Relaxed surfaces of Au5Os4Hf12Re5 (C2/m)

Miller indices refer to the conventional cell with roughly a = 9.2 Å, b = 5.3 Å, c = 19.5 Å, beta = 99.1°. A slab's termination, or an adsorbate's site, needn't be the most stable one. Unless it was free, the lattice is the bulk crystal's, which may come from another functional.

A (001) slab (5 Au, 12 Hf, 4 Os and 5 Re atoms), relaxed in r2SCAN with the first 12 atoms held:
26
Lattice="5.1918 0 0 -2.5959 4.7251 0 0 0 32.4936" pbc="T T F"
Re 1.277 2.069 12.945
Re 3.915 2.069 12.945
Os 0 4.384 12.937
Hf 2.596 4.414 14.627
Re 2.596 1.248 15.075
Hf 0 2.808 15.523
Re 1.277 0.428 17.204
Re 3.915 0.428 17.204
Os 2.596 2.838 17.213
Hf 0 2.784 18.482
Hf 2.596 1.285 19.745
Hf 2.596 4.34 19.756
Au 1.298 2.032 7.818
Au 3.894 2.032 7.818
Os 0 4.398 8.137
Hf 2.596 4.39 8.698
Hf 2.596 1.21 10.398
Hf 0 2.87 10.39
Hf 2.596 4.437 11.652
Hf 0 2.802 21.311
Au 1.305 0.478 22.337
Au 3.887 0.478 22.337
Os 2.596 2.867 22.788
Hf 0 3.084 24.133
Au 0 0.183 24.93
Hf 2.596 1.423 24.926
